Relaxed crystal structures

Sc2SCl2 (P-3m1), relaxed in r2SCAN+rVV10:
{"group": "P-3m1", "cell": {"a": 3.655, "c": 8.904}, "sites": [["S", "1a", 0, 0, 0], ["Sc", "2d", "1/3", "2/3", 0.1556], ["Cl", "2d", "2/3", "1/3", 0.3307]]}

Sc2OS (P63/mmc), relaxed in r2SCAN+rVV10:
{"group": "P6_3/mmc", "cell": {"a": 3.355, "c": 11.524}, "sites": [["O", "2a", 0, 0, 0], ["Sc", "4f", "1/3", "2/3", 0.6011], ["S", "2c", "1/3", "2/3", 0.25]]}

NaSc2S3 (P-3m1), relaxed in r2SCAN+rVV10:
{"group": "P-3m1", "cell": {"a": 3.706, "c": 9.568}, "sites": [["S", "1a", 0, 0, 0], ["Sc", "2d", "1/3", "2/3", 0.1601], ["S", "2d", "2/3", "1/3", 0.3082], ["Na", "1b", 0, 0, 0.5]]}

MgSc2S3 (Immm), relaxed in r2SCAN+rVV10:
{"group": "Immm", "cell": {"a": 3.641, "b": 5.193, "c": 11.119}, "sites": [["Mg", "2a", 0, 0, 0], ["Sc", "4i", 0, 0, 0.3328], ["S", "4j", 0.5, 0, 0.1609], ["S", "2d", 0.5, 0, 0.5]]}

Ca2Sc6S9 (P-31m), relaxed in r2SCAN+rVV10:
{"group": "P-31m", "cell": {"a": 6.426, "c": 9.431}, "sites": [["S", "1a", 0, 0, 0], ["S", "2c", "1/3", "2/3", 0], ["Sc", "6k", 0.3295, 0, 0.1579], ["S", "6k", 0.6656, 0, 0.3129], ["Ca", "2d", "1/3", "2/3", 0.5]]}

NaSc3S4 (R-3m), relaxed in r2SCAN+rVV10:
{"group": "R-3m", "cell": {"a": 3.707, "c": 37.523}, "sites": [["Sc", "3a", 0, 0, 0], ["Sc", "6c", 0, 0, 0.2534], ["S", "6c", 0, 0, 0.373], ["S", "6c", 0, 0, 0.1177], ["Na", "3b", 0, 0, 0.5]]}

NaSc3S4 (R-3m), relaxed in PBEsol:
{"group": "R-3m", "cell": {"a": 3.676, "c": 37.463}, "sites": [["Sc", "3a", 0, 0, 0], ["Sc", "6c", 0, 0, 0.2542], ["S", "6c", 0, 0, 0.3727], ["S", "6c", 0, 0, 0.1169], ["Na", "3b", 0, 0, 0.5]]}

LiSc3S4 (R-3m), relaxed in r2SCAN+rVV10:
{"group": "R-3m", "cell": {"a": 3.673, "c": 36.106}, "sites": [["Sc", "3a", 0, 0, 0], ["Sc", "6c", 0, 0, 0.2495], ["S", "6c", 0, 0, 0.375], ["S", "6c", 0, 0, 0.1236], ["Li", "3b", 0, 0, 0.5]]}

NaSc3S4 (Cmmm), relaxed in r2SCAN+rVV10:
{"group": "Cmmm", "cell": {"a": 7.504, "b": 10.52, "c": 3.696}, "sites": [["Na", "2a", 0, 0, 0], ["Sc", "2b", 0.5, 0, 0], ["Sc", "4f", 0.25, 0.25, 0.5], ["S", "4h", 0.2609, 0, 0.5], ["S", "4i", 0, 0.2538, 0]]}

NaSc3S4 (P63mc), relaxed in r2SCAN+rVV10:
{"group": "P6_3mc", "cell": {"a": 3.69, "c": 25.389}, "sites": [["S", "2a", 0, 0, 0], ["Sc", "2b", "1/3", "2/3", 0.0562], ["S", "2b", "1/3", "2/3", 0.6161], ["Sc", "2a", 0, 0, 0.1741], ["S", "2b", "1/3", "2/3", 0.2365], ["Sc", "2a", 0, 0, 0.3001], ["S", "2b", "1/3", "2/3", 0.8551], ["Na", "2b", "1/3", "2/3", 0.4283]]}

NaSc3S4 (R-3m), relaxed in r2SCAN+rVV10:
{"group": "R-3m", "cell": {"a": 3.7, "c": 75.266}, "sites": [["S", "3a", 0, 0, 0], ["Sc", "6c", 0, 0, 0.3129], ["S", "6c", 0, 0, 0.3726], ["Na", "6c", 0, 0, 0.0636], ["S", "6c", 0, 0, 0.2453], ["Sc", "6c", 0, 0, 0.4402], ["S", "6c", 0, 0, 0.1271], ["Sc", "6c", 0, 0, 0.1864], ["S", "3b", 0, 0, 0.5]]}
